Relaxed structures from a DFT study of the intrinsic stacking fault on (111) in a random zinc-blende Ga0.75Al0.25Sb alloy

They can include metastable forms and reference structures, such as a clean host or a free molecule. Learned potentials proposed many of the starting structures, and made any amorphous part.

The alloy (18 Al, 54 Ga and 72 Sb atoms), relaxed in r2SCAN:
144
Lattice="13.0355 -7.5261 0 0 15.0521 0 0 -2.5087 21.321" pbc="T T T"
Ga 10.865 -6.281 0.442
Ga 4.331 -2.513 0.434
Al 8.693 -2.514 0.438
Al 6.516 1.264 0.437
Ga 10.868 1.262 0.441
Al 0.007 5.014 0.439
Ga 4.347 5.022 0.441
Ga 8.694 5.021 0.435
Ga 13.034 5.016 0.446
Ga 2.169 8.783 0.434
Ga 6.516 8.782 0.433
Ga 2.171 1.25 0.452
Sb 10.868 -6.271 3.098
Sb 4.333 -2.501 3.091
Sb 8.7 -2.507 3.109
Sb 13.034 -2.512 3.109
Sb 2.171 1.257 3.107
Sb 6.519 1.274 3.104
Sb 10.862 1.252 3.101
Sb 4.338 5.019 3.099
Sb 8.703 5.018 3.093
Sb 2.163 8.771 3.09
Sb 6.528 8.793 3.092
Sb 0.001 12.54 3.102
Ga 8.704 -5.017 3.986
Ga 2.165 -1.251 3.984
Ga 10.872 -1.255 3.992
Al 6.513 -1.245 3.987
Ga 0 2.507 3.992
Ga 4.339 2.514 3.989
Ga 8.696 2.516 3.983
Ga 2.165 6.267 3.986
Al 6.522 6.275 3.984
Ga 10.87 6.275 3.98
Ga 0 10.029 3.981
Al 4.337 10.035 3.982
Sb 8.698 -5.019 6.643
Sb 2.168 -1.261 6.643
Sb 10.872 -1.261 6.645
Sb 0.004 2.504 6.649
Sb 4.34 2.51 6.646
Sb 8.682 2.517 6.641
Sb 2.176 6.264 6.644
Sb 10.868 6.278 6.639
Sb 0.009 10.023 6.639
Sb 6.501 -1.251 6.652
Sb 6.518 6.277 6.655
Sb 4.337 10.023 6.654
Al 6.513 -3.764 7.54
Ga 10.871 -3.769 7.531
Ga 0.002 0.001 7.531
Ga 4.328 0.003 7.534
Al 8.689 0 7.531
Ga 2.171 3.762 7.531
Ga 6.507 3.768 7.528
Al 10.868 3.762 7.53
Ga 0.009 7.518 7.528
Ga 4.338 7.517 7.539
Ga 8.698 7.529 7.526
Ga 2.171 11.283 7.533
Sb 10.865 -3.76 10.191
Sb 6.517 -3.749 10.205
Sb 0.002 -0.002 10.19
Sb 4.333 -0.003 10.191
Sb 8.699 0.001 10.199
Sb 2.17 3.762 10.189
Sb 6.509 3.77 10.185
Sb 10.874 3.753 10.199
Sb 0.004 7.523 10.188
Sb 4.338 7.524 10.194
Sb 8.701 7.535 10.182
Sb 2.175 11.284 10.191
Ga 10.868 -6.268 11.073
Ga 4.337 -2.506 11.086
Ga 8.694 -2.504 11.089
Ga 10.874 1.243 11.087
Ga 2.169 1.256 11.079
Al 6.514 1.256 11.088
Ga 0.003 5.018 11.077
Ga 4.336 5.017 11.079
Al 8.692 5.021 11.083
Ga 2.168 8.777 11.081
Al 6.519 8.785 11.09
Ga 0.009 12.54 11.078
Sb 10.85 -6.279 13.745
Sb 0.011 5.02 13.75
Sb 0.012 12.533 13.748
Sb 4.345 -2.505 13.759
Sb 8.68 -2.503 13.758
Sb 10.864 1.238 13.756
Sb 2.184 1.266 13.751
Sb 6.521 1.263 13.77
Sb 4.348 5.023 13.755
Sb 8.678 5.022 13.765
Sb 2.175 8.776 13.754
Sb 6.514 8.782 13.773
Al 10.862 -3.763 14.648
Al 0.003 -0.001 14.64
Ga 4.352 0.006 14.649
Ga 2.183 3.774 14.648
Ga 2.18 11.28 14.644
Ga 6.515 -3.76 14.656
Ga 8.688 0 14.657
Ga 6.511 3.77 14.663
Al 10.861 3.756 14.65
Ga 0.007 7.523 14.65
Ga 4.343 7.525 14.658
Ga 8.682 7.527 14.663
Sb 13.026 -7.524 17.322
Sb 6.533 -3.769 17.326
Sb 10.867 -3.764 17.333
Sb 4.356 0.006 17.317
Sb 8.691 -0.003 17.329
Sb 13.032 0 17.322
Sb 10.848 3.75 17.333
Sb 2.172 3.781 17.322
Sb 6.513 3.772 17.331
Sb 4.344 7.526 17.328
Sb 8.69 7.522 17.332
Sb 2.17 11.274 17.314
Ga 10.857 -6.273 18.218
Al 4.347 -2.515 18.207
Ga 8.699 -2.509 18.217
Ga 13.034 -2.501 18.215
Ga 10.86 1.245 18.221
Al 2.174 1.261 18.209
Ga 6.523 1.265 18.21
Ga 4.343 5.023 18.221
Ga 8.685 5.015 18.222
Al 13.028 5.009 18.216
Ga 2.169 8.771 18.214
Ga 6.517 8.776 18.213
Sb 10.867 -6.288 20.871
Sb 4.336 -2.515 20.878
Sb 8.699 -2.503 20.872
Sb 2.187 1.246 20.878
Sb 6.519 1.271 20.868
Sb 10.864 1.256 20.876
Sb 0.001 5.026 20.87
Sb 4.342 5.019 20.878
Sb 8.69 5.019 20.877
Sb 2.165 8.779 20.872
Sb 6.505 8.779 20.87
Sb 0.003 12.539 20.887

The alloy (18 Al, 54 Ga and 72 Sb atoms), relaxed in r2SCAN:
144
Lattice="13.0355 -7.5261 0 0 15.0521 0 2.1726 1.2543 21.3209" pbc="T T T"
Al 8.694 -2.515 0.438
Al 13.041 -2.513 0.44
Al 6.515 1.263 0.437
Ga 10.867 1.262 0.441
Ga 4.346 5.021 0.44
Ga 8.694 5.021 0.435
Ga 13.034 5.015 0.446
Ga 2.169 8.782 0.433
Ga 6.515 8.78 0.433
Ga 10.864 8.771 0.444
Ga 4.331 12.538 0.433
Ga 2.171 1.248 0.453
Sb 8.698 -2.511 3.109
Sb 13.032 -2.515 3.109
Sb 10.86 1.249 3.102
Sb 2.169 1.253 3.108
Sb 6.517 1.271 3.104
Sb 4.335 5.015 3.098
Sb 8.701 5.014 3.093
Sb 13.034 5.011 3.102
Sb 2.161 8.768 3.09
Sb 6.525 8.788 3.091
Sb 10.867 8.778 3.099
Sb 4.331 12.548 3.09
Ga 13.035 -5.021 3.993
Ga 10.87 -1.257 3.992
Al 6.512 -1.248 3.986
Ga 4.338 2.512 3.989
Ga 8.694 2.513 3.984
Ga 13.034 2.501 3.981
Ga 2.163 6.265 3.986
Al 6.52 6.272 3.983
Ga 10.868 6.273 3.98
Al 4.336 10.033 3.982
Ga 8.701 10.032 3.985
Ga 2.163 13.798 3.984
Sb 10.875 -1.257 6.646
Sb 4.341 2.514 6.647
Sb 8.685 2.52 6.641
Sb 13.047 2.501 6.638
Sb 2.177 6.268 6.645
Sb 10.87 6.283 6.638
Sb 8.699 10.035 6.642
Sb 2.169 13.796 6.643
Sb 13.043 -5.018 6.651
Sb 6.505 -1.247 6.651
Sb 6.52 6.28 6.655
Sb 4.34 10.028 6.653
Ga 10.871 -3.766 7.527
Ga 4.331 0.005 7.531
Al 8.691 0.002 7.533
Ga 13.046 -0.004 7.532
Ga 2.174 3.765 7.534
Ga 6.51 3.771 7.529
Al 10.87 3.766 7.528
Ga 4.34 7.521 7.537
Ga 8.7 7.531 7.527
Ga 13.038 7.529 7.531
Ga 2.172 11.287 7.532
Al 6.516 11.291 7.539
Sb 10.862 -3.762 10.187
Sb 4.334 -0.005 10.188
Sb 8.701 -0.001 10.201
Sb 13.038 -0.001 10.192
Sb 2.169 3.761 10.191
Sb 6.511 3.767 10.186
Sb 10.873 3.756 10.196
Sb 4.337 7.523 10.191
Sb 8.702 7.535 10.183
Sb 13.033 7.522 10.191
Sb 2.172 11.286 10.19
Sb 6.519 11.302 10.205
Ga 8.697 -2.507 11.092
Ga 13.032 -2.511 11.073
Ga 2.168 1.25 11.073
Al 6.514 1.252 11.089
Ga 10.87 1.251 11.089
Ga 4.339 5.019 11.079
Al 8.695 5.021 11.085
Ga 13.041 5.012 11.083
Ga 2.171 8.78 11.079
Al 6.519 8.784 11.088
Ga 10.867 8.787 11.078
Ga 4.337 12.544 11.083
Sb 13.023 -2.516 13.746
Sb 2.183 1.244 13.745
Sb 8.687 -2.506 13.763
Sb 6.518 1.256 13.772
Sb 10.854 1.26 13.759
Sb 4.358 5.028 13.753
Sb 8.694 5.025 13.769
Sb 13.035 5.001 13.754
Sb 2.185 8.783 13.752
Sb 6.523 8.783 13.77
Sb 10.852 8.784 13.751
Sb 4.346 12.541 13.756
Ga 4.349 -0.008 14.649
Al 13.036 0 14.648
Al 2.175 3.762 14.639
Al 13.033 7.52 14.646
Ga 2.177 11.287 14.649
Ga 10.853 -3.765 14.651
Ga 8.691 0 14.657
Ga 6.525 3.769 14.654
Ga 10.861 3.763 14.656
Ga 4.354 7.534 14.655
Ga 8.69 7.532 14.663
Ga 6.517 11.291 14.656
Sb 10.861 -3.768 17.324
Sb 4.34 -0.014 17.318
Sb 8.708 -0.008 17.327
Sb 13.04 -0.001 17.333
Sb 2.163 3.766 17.322
Sb 6.53 3.771 17.32
Sb 10.865 3.76 17.328
Sb 4.344 7.544 17.326
Sb 8.69 7.534 17.331
Sb 13.019 7.515 17.331
Sb 2.168 11.29 17.322
Sb 6.518 11.292 17.327
Ga 8.691 -2.515 18.213
Ga 13.027 -2.511 18.215
Al 2.163 1.248 18.218
Al 6.52 1.248 18.206
Ga 10.873 1.254 18.217
Al 4.346 5.023 18.211
Ga 8.698 5.028 18.212
Ga 13.033 5.01 18.22
Ga 2.17 8.79 18.217
Ga 6.517 8.788 18.217
Ga 10.859 8.78 18.223
Ga 4.341 12.534 18.214
Sb 8.679 -2.511 20.87
Sb 13.039 -2.526 20.869
Sb 6.509 1.248 20.877
Sb 2.174 1.25 20.888
Sb 10.872 1.26 20.872
Sb 4.359 5.009 20.88
Sb 8.692 5.034 20.868
Sb 13.037 5.02 20.876
Sb 2.173 8.789 20.871
Sb 6.515 8.782 20.875
Sb 10.864 8.782 20.878
Sb 4.337 12.542 20.872

The alloy (18 Al, 54 Ga and 72 Sb atoms), relaxed in r2SCAN:
144
Lattice="13.0355 -7.5261 0 0 15.0521 0 -2.1726 1.2543 21.3209" pbc="T T T"
Al 8.694 -2.515 0.438
Al 6.516 1.264 0.438
Ga 10.869 1.26 0.441
Al 0.007 5.012 0.438
Ga 4.347 5.021 0.442
Ga 8.695 5.021 0.434
Ga 2.17 8.782 0.434
Ga 6.517 8.781 0.434
Ga 10.864 8.77 0.441
Ga 0 12.54 0.446
Ga 4.332 12.539 0.434
Ga 2.172 1.249 0.454
Sb 10.87 -6.274 3.097
Sb 4.335 -2.504 3.091
Sb 8.702 -2.511 3.109
Sb 10.864 1.249 3.102
Sb 2.173 1.253 3.108
Sb 6.521 1.272 3.105
Sb 0 5.011 3.108
Sb 4.339 5.016 3.099
Sb 8.705 5.014 3.093
Sb 2.165 8.768 3.09
Sb 6.53 8.789 3.092
Sb 0.003 12.536 3.102
Ga 8.705 -5.02 3.986
Ga 10.873 -1.257 3.992
Al 6.515 -1.247 3.986
Ga 0.001 2.505 3.992
Ga 4.34 2.512 3.99
Ga 8.697 2.513 3.983
Ga 2.166 6.265 3.986
Al 6.524 6.273 3.984
Ga 10.871 6.273 3.98
Ga 0.001 10.027 3.981
Al 4.338 10.033 3.982
Ga 2.166 13.798 3.984
Sb 8.695 -5.016 6.644
Sb 10.87 -1.257 6.646
Sb 0.003 2.508 6.649
Sb 4.337 2.514 6.647
Sb 8.681 2.521 6.641
Sb 2.173 6.267 6.644
Sb 10.865 6.283 6.638
Sb 0.007 10.027 6.638
Sb 2.166 13.794 6.642
Sb 6.5 -1.246 6.652
Sb 6.517 6.281 6.655
Sb 4.334 10.027 6.653
Al 6.511 -3.76 7.537
Ga 10.869 -3.766 7.53
Ga 0.001 0.003 7.529
Ga 4.326 0.006 7.533
Al 8.688 0.004 7.534
Ga 2.17 3.764 7.533
Ga 6.506 3.772 7.527
Al 10.868 3.766 7.528
Ga 0.007 7.521 7.529
Ga 4.335 7.52 7.538
Ga 8.697 7.532 7.529
Ga 2.168 11.287 7.534
Sb 10.867 -3.761 10.19
Sb 6.515 -3.749 10.202
Sb 4.331 -0.004 10.19
Sb 8.701 0.002 10.203
Sb 2.171 3.76 10.192
Sb 6.51 3.77 10.183
Sb 10.876 3.755 10.197
Sb 0.005 7.523 10.188
Sb 4.336 7.524 10.192
Sb 8.702 7.534 10.186
Sb 2.173 11.285 10.193
Sb 0.003 15.047 10.188
Ga 10.875 -6.27 11.073
Ga 8.695 -2.508 11.084
Ga 10.879 1.249 11.088
Ga 2.167 1.252 11.082
Al 6.51 1.256 11.087
Ga 0.004 5.019 11.078
Ga 4.337 5.018 11.079
Al 8.695 5.016 11.083
Ga 2.168 8.778 11.081
Al 6.517 8.786 11.087
Ga 0.007 12.541 11.085
Ga 4.336 12.546 11.085
Sb 10.872 8.769 13.745
Sb 4.338 -2.503 13.759
Sb 8.68 -2.516 13.752
Sb 2.173 1.255 13.756
Sb 6.503 1.263 13.768
Sb 10.876 1.255 13.757
Sb 0.012 5.028 13.75
Sb 4.35 5.024 13.754
Sb 8.688 5.001 13.765
Sb 2.176 8.785 13.755
Sb 6.509 8.782 13.767
Sb 0.004 12.54 13.757
Al 10.868 -3.766 14.642
Ga 2.183 3.768 14.64
Ga 0.007 15.045 14.643
Ga 4.34 0 14.658
Al 8.688 0.002 14.652
Ga 6.511 3.766 14.664
Ga 10.871 3.76 14.654
Ga 0.013 7.535 14.652
Ga 4.338 7.529 14.656
Al 8.69 7.519 14.658
Ga 2.173 11.289 14.654
Ga 6.505 11.291 14.654
Sb 10.853 -3.761 17.323
Sb 4.359 -0.008 17.328
Sb 8.694 0 17.335
Sb 2.186 3.769 17.311
Sb 6.516 3.763 17.333
Sb 10.86 3.763 17.324
Sb 0 7.543 17.324
Sb 4.34 7.533 17.326
Sb 8.676 7.517 17.338
Sb 2.173 11.288 17.326
Sb 6.513 11.287 17.326
Sb -0.003 15.038 17.313
Ga 8.682 -2.51 18.215
Al 2.173 1.25 18.206
Ga 6.525 1.255 18.216
Ga 10.862 1.262 18.217
Al 0.003 5.022 18.208
Ga 4.348 5.029 18.213
Ga 8.688 5.01 18.221
Ga 2.172 8.786 18.219
Ga 6.51 8.781 18.219
Al 10.857 8.774 18.219
Ga -0.002 12.534 18.213
Ga 4.343 12.538 18.214
Sb 8.693 -2.526 20.868
Sb 2.164 1.249 20.877
Sb 6.526 1.26 20.872
Sb 10.864 1.262 20.871
Sb 0.016 5.009 20.878
Sb 4.345 5.035 20.869
Sb 8.692 5.019 20.877
Sb 2.17 8.782 20.877
Sb 6.516 8.782 20.875
Sb 10.866 8.776 20.889
Sb -0.007 12.542 20.872
Sb 4.333 12.541 20.871

The alloy (18 Al, 54 Ga and 72 Sb atoms), relaxed in r2SCAN:
144
Lattice="13.0355 -7.5261 0 0 15.0521 0 2.1726 1.2543 21.3214" pbc="T T T"
Al 8.693 -2.514 0.437
Al 13.042 -2.514 0.442
Al 6.516 1.264 0.438
Ga 10.87 1.263 0.447
Ga 4.346 5.021 0.446
Ga 8.697 5.022 0.442
Ga 2.168 8.779 0.437
Ga 6.514 8.78 0.441
Ga 10.865 8.772 0.449
Ga 4.328 12.538 0.441
Ga 2.17 1.247 0.459
Ga 13.036 5.015 0.452
Sb 8.7 -2.509 3.109
Sb 13.034 -2.514 3.112
Sb 2.17 1.254 3.112
Sb 6.519 1.272 3.105
Sb 10.863 1.25 3.107
Sb 4.336 5.016 3.102
Sb 8.704 5.015 3.099
Sb 13.036 5.012 3.107
Sb 2.162 8.767 3.093
Sb 6.527 8.79 3.098
Sb 10.869 8.78 3.103
Sb 4.332 12.55 3.097
Ga 13.035 -5.02 3.997
Ga 10.871 -1.257 3.995
Al 6.514 -1.246 3.989
Ga 4.339 2.511 3.991
Ga 8.695 2.513 3.988
Ga 13.035 2.501 3.985
Ga 2.164 6.264 3.991
Al 6.521 6.272 3.988
Ga 10.87 6.274 3.985
Al 4.335 10.033 3.985
Ga 8.703 10.034 3.989
Ga 2.164 13.799 3.99
Sb 10.871 -1.259 6.649
Sb 4.337 2.51 6.648
Sb 8.68 2.518 6.646
Sb 13.042 2.499 6.642
Sb 2.173 6.265 6.649
Sb 10.866 6.281 6.643
Sb 8.696 10.034 6.646
Sb 2.165 13.793 6.648
Sb 13.038 -5.02 6.654
Sb 6.501 -1.249 6.655
Sb 6.515 6.277 6.659
Sb 4.334 10.023 6.657
Ga 10.869 -3.767 7.533
Ga 4.328 0.003 7.536
Al 8.688 0.001 7.537
Ga 13.043 -0.006 7.534
Ga 2.171 3.762 7.536
Ga 6.505 3.768 7.531
Al 10.867 3.764 7.532
Ga 4.336 7.518 7.543
Ga 8.696 7.53 7.531
Ga 13.036 7.528 7.537
Ga 2.169 11.285 7.537
Al 6.511 11.289 7.541
Sb 10.867 -3.758 10.193
Sb 4.335 -0.004 10.192
Sb 8.705 0 10.207
Sb 13.041 0.001 10.194
Sb 2.172 3.76 10.194
Sb 6.509 3.769 10.187
Sb 10.878 3.759 10.202
Sb 4.338 7.524 10.198
Sb 8.704 7.535 10.187
Sb 13.037 7.525 10.196
Sb 2.176 11.286 10.194
Sb 6.519 11.303 10.207
Ga 8.696 -2.509 11.089
Ga 13.041 -2.506 11.073
Ga 2.17 1.251 11.078
Al 6.516 1.253 11.085
Ga 10.876 1.254 11.089
Ga 4.337 5.018 11.08
Al 8.692 5.019 11.08
Ga 13.047 5.016 11.083
Ga 2.17 8.78 11.082
Al 6.52 8.785 11.086
Ga 10.869 8.788 11.074
Ga 4.338 12.546 11.083
Sb 8.683 -2.512 13.744
Sb 13.044 -2.499 13.731
Sb 2.178 1.244 13.736
Sb 10.865 1.268 13.744
Sb 4.346 5.019 13.74
Sb 8.679 5.015 13.75
Sb 13.045 5.016 13.739
Sb 2.176 8.782 13.741
Sb 10.851 8.787 13.732
Sb 4.345 12.538 13.741
Sb 6.521 1.251 13.754
Sb 6.514 8.776 13.755
Al 13.034 -5.014 14.627
Ga 6.512 -1.262 14.632
Al 10.863 -1.249 14.636
Ga 4.346 2.507 14.621
Ga 8.691 2.512 14.64
Ga 13.042 2.512 14.629
Ga 2.176 6.276 14.627
Ga 6.513 6.271 14.641
Al 10.861 6.272 14.637
Ga 4.344 10.033 14.637
Ga 8.681 10.035 14.637
Ga 2.18 13.789 14.629
Sb 13.022 -5.011 17.311
Sb 6.516 -1.271 17.303
Sb 10.857 -1.251 17.32
Sb 4.342 2.508 17.291
Sb 8.704 2.518 17.31
Sb 13.038 2.512 17.303
Sb 2.162 6.279 17.3
Sb 6.529 6.278 17.308
Sb 10.874 6.278 17.32
Sb 4.345 10.027 17.309
Sb 8.693 10.034 17.311
Sb 2.173 13.784 17.302
Ga 8.686 -2.514 18.206
Ga 13.029 -2.504 18.203
Al 2.168 1.251 18.202
Al 6.519 1.251 18.194
Ga 10.873 1.261 18.203
Al 4.347 5.02 18.196
Ga 8.702 5.029 18.203
Ga 13.04 5.012 18.207
Ga 2.168 8.785 18.197
Ga 6.522 8.784 18.203
Ga 10.859 8.784 18.215
Ga 4.343 12.531 18.201
Sb 8.674 -2.512 20.875
Sb 13.04 -2.525 20.87
Sb 2.174 1.25 20.887
Sb 6.508 1.247 20.878
Sb 10.876 1.264 20.872
Sb 4.36 5.006 20.879
Sb 8.693 5.036 20.873
Sb 13.039 5.021 20.878
Sb 2.171 8.787 20.868
Sb 6.514 8.78 20.877
Sb 10.862 8.784 20.883
Sb 4.337 12.539 20.874

The alloy (18 Al, 54 Ga and 72 Sb atoms), relaxed in r2SCAN:
144
Lattice="13.0355 -7.5261 0 0 15.0521 0 -2.1726 1.2543 21.3209" pbc="T T T"
Al 8.691 -2.513 0.437
Al 6.517 1.263 0.438
Ga 10.866 1.263 0.447
Al 0.004 5.012 0.439
Ga 4.348 5.02 0.449
Ga 8.694 5.023 0.441
Ga 2.17 8.779 0.44
Ga 6.515 8.779 0.437
Ga 10.861 8.773 0.449
Ga 4.33 12.537 0.444
Ga 2.17 1.248 0.461
Ga 0 12.542 0.45
Sb 10.868 -6.272 3.103
Sb 8.7 -2.509 3.109
Sb 2.171 1.254 3.114
Sb 6.52 1.272 3.106
Sb 10.862 1.25 3.106
Sb -0.002 5.011 3.11
Sb 4.337 5.016 3.105
Sb 8.704 5.016 3.099
Sb 2.162 8.767 3.095
Sb 6.528 8.789 3.095
Sb 0.001 12.538 3.106
Sb 4.333 12.549 3.099
Ga 8.703 -5.018 3.989
Ga 10.872 -1.257 3.995
Al 6.515 -1.246 3.99
Ga 0 2.506 3.997
Ga 4.34 2.511 3.992
Ga 8.696 2.514 3.988
Ga 2.164 6.264 3.991
Al 6.522 6.273 3.989
Ga 10.871 6.274 3.985
Ga 0 10.027 3.984
Al 4.337 10.032 3.986
Ga 2.165 13.799 3.99
Sb 8.7 -5.018 6.646
Sb 10.874 -1.259 6.649
Sb 4.341 2.51 6.649
Sb 8.685 2.518 6.646
Sb 2.177 6.265 6.649
Sb 10.87 6.281 6.643
Sb 0.011 10.025 6.642
Sb 2.169 13.793 6.648
Sb 6.506 -1.249 6.655
Sb 0.006 2.506 6.654
Sb 6.52 6.278 6.66
Sb 4.339 10.023 6.657
Ga 10.872 -3.767 7.533
Ga 0.003 0.002 7.537
Ga 4.331 0.003 7.535
Al 8.691 0.001 7.538
Ga 2.173 3.761 7.536
Ga 6.508 3.768 7.53
Al 10.87 3.765 7.532
Ga 0.01 7.521 7.533
Ga 4.338 7.517 7.543
Ga 8.699 7.53 7.531
Ga 2.172 11.285 7.537
Al 6.514 11.289 7.541
Sb 10.863 -3.758 10.193
Sb 6.515 -3.749 10.207
Sb 4.331 -0.005 10.192
Sb 8.701 0.001 10.207
Sb 2.168 3.759 10.194
Sb 6.505 3.768 10.187
Sb 10.873 3.76 10.202
Sb 0 7.527 10.193
Sb 4.332 7.523 10.198
Sb 8.7 7.536 10.187
Sb 2.172 11.286 10.194
Sb -0.002 15.051 10.197
Ga 10.866 -6.264 11.074
Ga 8.692 -2.508 11.088
Ga 2.169 1.251 11.08
Al 6.512 1.254 11.086
Ga 10.873 1.255 11.088
Ga 0.002 5.021 11.073
Ga 4.333 5.016 11.08
Al 8.688 5.019 11.08
Ga 2.166 8.78 11.082
Al 6.516 8.784 11.086
Ga 0.008 12.542 11.083
Ga 4.335 12.545 11.084
Sb 8.682 -2.51 13.743
Sb 2.185 1.245 13.738
Sb 10.866 1.27 13.743
Sb 0.011 5.029 13.731
Sb 4.348 5.015 13.741
Sb 8.677 5.014 13.749
Sb 2.176 8.782 13.74
Sb 10.851 8.785 13.732
Sb 0.011 12.541 13.74
Sb 4.347 12.539 13.743
Sb 6.518 1.253 13.755
Sb 6.513 8.773 13.755
Ga 6.512 -1.257 14.636
Al 10.862 -1.247 14.633
Al 0.003 2.511 14.62
Ga 4.35 2.509 14.636
Ga 8.688 2.51 14.637
Ga 2.183 6.277 14.625
Ga 6.511 6.268 14.645
Al 10.86 6.268 14.635
Ga 0.008 10.037 14.632
Ga 4.344 10.034 14.637
Ga 8.678 10.036 14.631
Ga 2.181 13.789 14.628
Sb 6.51 -1.253 17.308
Sb 10.853 -1.246 17.315
Sb -0.002 2.51 17.3
Sb 4.355 2.518 17.307
Sb 8.694 2.511 17.308
Sb 2.183 6.28 17.299
Sb 6.525 6.274 17.313
Sb 10.865 6.258 17.316
Sb 0.003 10.028 17.307
Sb 4.344 10.034 17.31
Sb 8.681 10.038 17.302
Sb 2.172 13.784 17.301
Ga 8.68 -2.508 18.197
Al 2.175 1.25 18.2
Ga 6.525 1.259 18.195
Ga 10.861 1.263 18.204
Al 0.004 5.023 18.203
Ga 4.354 5.03 18.199
Ga 8.691 5.012 18.209
Ga 2.177 8.782 18.203
Ga 6.515 8.783 18.201
Al 10.859 8.777 18.208
Ga 0.004 12.53 18.206
Ga 4.341 12.538 18.201
Sb 8.691 -2.526 20.866
Sb 2.162 1.246 20.882
Sb 6.529 1.262 20.867
Sb 10.862 1.264 20.872
Sb 0.016 5.007 20.883
Sb 4.347 5.036 20.87
Sb 8.691 5.022 20.879
Sb 2.169 8.779 20.877
Sb 6.518 8.782 20.874
Sb 10.862 8.779 20.891
Sb -0.006 12.539 20.877
Sb 4.329 12.539 20.872

The alloy (18 Al, 54 Ga and 72 Sb atoms), relaxed in r2SCAN:
144
Lattice="13.0355 -7.5261 0 0 15.0521 0 0 -2.5087 21.3211" pbc="T T T"
Ga 10.865 -6.281 0.447
Ga 4.329 -2.517 0.44
Al 8.691 -2.514 0.44
Al 6.514 1.265 0.438
Ga 10.867 1.264 0.446
Al 0.007 5.011 0.442
Ga 4.347 5.019 0.446
Ga 8.694 5.021 0.442
Ga 2.169 8.78 0.441
Ga 6.515 8.779 0.439
Ga 2.171 1.246 0.461
Ga 0.001 12.54 0.451
Sb 10.869 -6.272 3.102
Sb 4.333 -2.503 3.096
Sb 8.699 -2.509 3.111
Sb 13.034 -2.515 3.112
Sb 2.171 1.254 3.114
Sb 6.519 1.272 3.105
Sb 10.862 1.251 3.106
Sb 4.337 5.016 3.103
Sb 8.703 5.015 3.099
Sb 2.162 8.768 3.096
Sb 6.528 8.79 3.096
Sb 0.001 12.538 3.107
Ga 8.704 -5.017 3.989
Ga 2.165 -1.253 3.99
Ga 10.871 -1.256 3.995
Al 6.514 -1.245 3.989
Ga 0 2.507 3.998
Ga 4.339 2.512 3.992
Ga 8.695 2.514 3.988
Ga 2.164 6.265 3.991
Al 6.522 6.274 3.988
Ga 10.87 6.275 3.984
Ga -0.001 10.028 3.985
Al 4.337 10.033 3.986
Sb 8.698 -5.015 6.646
Sb 2.167 -1.256 6.648
Sb 10.872 -1.255 6.648
Sb 4.339 2.513 6.649
Sb 8.682 2.521 6.646
Sb 2.175 6.269 6.649
Sb 10.868 6.285 6.642
Sb 0.009 10.029 6.642
Sb 6.503 -1.246 6.655
Sb 0.004 2.509 6.654
Sb 6.518 6.281 6.659
Sb 4.337 10.027 6.658
Al 6.513 -3.761 7.541
Ga 10.87 -3.765 7.534
Ga 0.002 0.004 7.537
Ga 4.329 0.005 7.536
Al 8.689 0.003 7.537
Ga 2.172 3.764 7.536
Ga 6.506 3.771 7.53
Al 10.868 3.768 7.532
Ga 0.008 7.523 7.533
Ga 4.338 7.52 7.543
Ga 8.698 7.532 7.531
Ga 2.171 11.287 7.537
Sb 6.517 -3.754 10.207
Sb 10.865 -3.762 10.193
Sb 0 -0.005 10.197
Sb 4.333 -0.008 10.192
Sb 8.703 -0.004 10.207
Sb 2.17 3.757 10.193
Sb 6.507 3.765 10.187
Sb 10.875 3.755 10.201
Sb 0.002 7.523 10.192
Sb 4.335 7.52 10.198
Sb 8.703 7.531 10.188
Sb 2.174 11.282 10.195
Ga 10.868 -6.266 11.074
Ga 4.338 -2.51 11.084
Ga 8.694 -2.512 11.089
Ga 2.17 1.249 11.079
Al 6.514 1.25 11.085
Ga 10.874 1.252 11.087
Ga 0.004 5.018 11.073
Ga 4.335 5.015 11.08
Al 8.69 5.015 11.081
Ga 2.168 8.776 11.081
Al 6.519 8.78 11.087
Ga 0.009 12.538 11.084
Sb 10.852 -6.264 13.732
Sb 4.35 -2.514 13.742
Sb 8.683 -2.511 13.744
Sb 2.182 1.251 13.737
Sb 10.864 1.269 13.742
Sb 0.011 5.028 13.731
Sb 4.346 5.017 13.741
Sb 8.676 5.014 13.749
Sb 2.175 8.778 13.74
Sb 0.008 12.54 13.739
Sb 6.519 1.255 13.754
Sb 6.516 8.773 13.757
Ga 8.681 -5.016 14.637
Ga 2.181 -1.259 14.616
Ga 6.516 -1.254 14.635
Al 10.865 -1.249 14.633
Al 0 2.513 14.629
Ga 4.35 2.511 14.633
Ga 8.689 2.51 14.64
Ga 2.18 6.274 14.63
Ga 6.51 6.267 14.646
Al 10.856 6.273 14.633
Ga 0.007 10.033 14.629
Ga 4.344 10.03 14.632
Sb 8.685 -5.013 17.31
Sb 13.024 -5.007 17.312
Sb 2.172 -1.255 17.288
Sb 10.865 -1.252 17.316
Sb 6.529 -1.247 17.306
Sb 4.354 2.519 17.303
Sb 8.701 2.514 17.311
Sb 2.173 6.264 17.306
Sb 6.517 6.268 17.316
Sb 10.853 6.278 17.314
Sb 0.001 10.022 17.302
Sb 4.342 10.021 17.303
Ga 10.853 -6.267 18.204
Al 4.346 -2.512 18.196
Ga 8.697 -2.504 18.202
Ga 13.034 -2.501 18.209
Al 2.175 1.257 18.198
Ga 6.528 1.267 18.195
Ga 10.867 1.252 18.208
Ga 4.347 5.02 18.206
Ga 8.688 5.019 18.209
Ga 2.171 8.767 18.199
Ga 6.515 8.776 18.199
Al -0.001 12.54 18.202
Sb 10.865 -6.287 20.87
Sb 4.334 -2.518 20.879
Sb 8.7 -2.502 20.872
Sb 2.188 1.241 20.88
Sb 6.52 1.273 20.867
Sb 10.865 1.26 20.878
Sb -0.001 5.026 20.876
Sb 4.341 5.016 20.879
Sb 8.691 5.019 20.879
Sb 2.165 8.775 20.873
Sb 6.503 8.777 20.871
Sb 0.003 12.538 20.887
